Relaxed point defects in Zr3InN (Cmcm)

Each is one defect in a periodic cell, named by the atoms that it adds and removes. Nearby atoms may have rearranged, and its site needn't be the most stable one. Unless it was free, the lattice is the bulk crystal's, which may come from another functional.

One interstitial Se atom (In14N14SeZr42), relaxed in r2SCAN with the lattice free:
71
Lattice="0 0.0062 9.1804 11.8747 6.0778 0.0039 23.7493 24.3112 0.0156" pbc="T T T"
N 8.456 6.02 0.015
N 13.573 12.23 0.039
N 16.961 12.187 0.028
N 18.69 18.176 0.023
N 22.061 18.265 0.032
Zr 6.748 4.614 0.34
Zr 20.399 16.769 0.348
Zr 11.898 10.783 0.431
Zr 15.249 10.783 0.431
Zr 16.989 16.714 0.362
Zr 25.448 22.798 0.363
Zr 33.907 28.87 0.37
In 13.573 8.975 2.235
In 5.072 2.944 2.309
Zr 11.885 6.446 2.295
Zr 8.487 6.489 2.303
In 10.2 9.022 2.313
Zr 13.573 12.744 2.303
Zr 17 12.676 2.299
In 15.307 15.183 2.302
In 18.74 15.158 2.304
Zr 18.659 18.644 2.311
Zr 22.022 18.754 2.303
In 23.714 21.26 2.306
Zr 27.136 24.679 2.307
In 32.156 27.314 2.312
Zr 11.817 10.827 4.141
Zr 15.329 10.827 4.141
Zr 6.767 4.646 4.246
Zr 17.002 16.718 4.259
Zr 20.38 16.801 4.253
Zr 25.448 22.721 4.251
Zr 33.893 28.874 4.266
N 13.573 12.348 4.535
N 8.486 6.059 4.601
N 16.994 12.226 4.593
N 18.66 18.214 4.609
N 22.027 18.303 4.597
N 23.708 24.187 4.606
N 27.188 24.187 4.606
Zr 1.699 1.173 4.938
Zr 18.699 13.629 4.935
Zr 15.292 13.684 4.947
Zr 20.322 19.707 4.939
Zr 10.175 7.462 4.952
Zr 23.729 19.762 4.951
Zr 28.847 25.695 4.964
Se 13.573 9.628 5.595
Zr 8.462 5.607 6.895
Zr 13.573 11.827 6.938
Zr 16.999 11.819 6.898
In 17.026 15.208 6.906
In 20.339 15.227 6.901
Zr 18.685 17.763 6.903
Zr 22.022 17.897 6.902
In 21.995 21.285 6.91
In 25.448 21.273 6.921
Zr 23.725 23.751 6.916
Zr 27.171 23.751 6.916
In 30.556 27.383 6.909
In 3.792 3.126 7.122
In 11.48 9.204 7.126
Zr 1.699 1.391 8.794
Zr 10.155 7.423 8.895
Zr 18.682 13.61 8.868
Zr 15.296 13.675 8.868
Zr 20.339 19.687 8.872
Zr 23.725 19.753 8.871
Zr 28.866 25.656 8.906
N 23.754 24.248 9.19
N 27.142 24.248 9.19
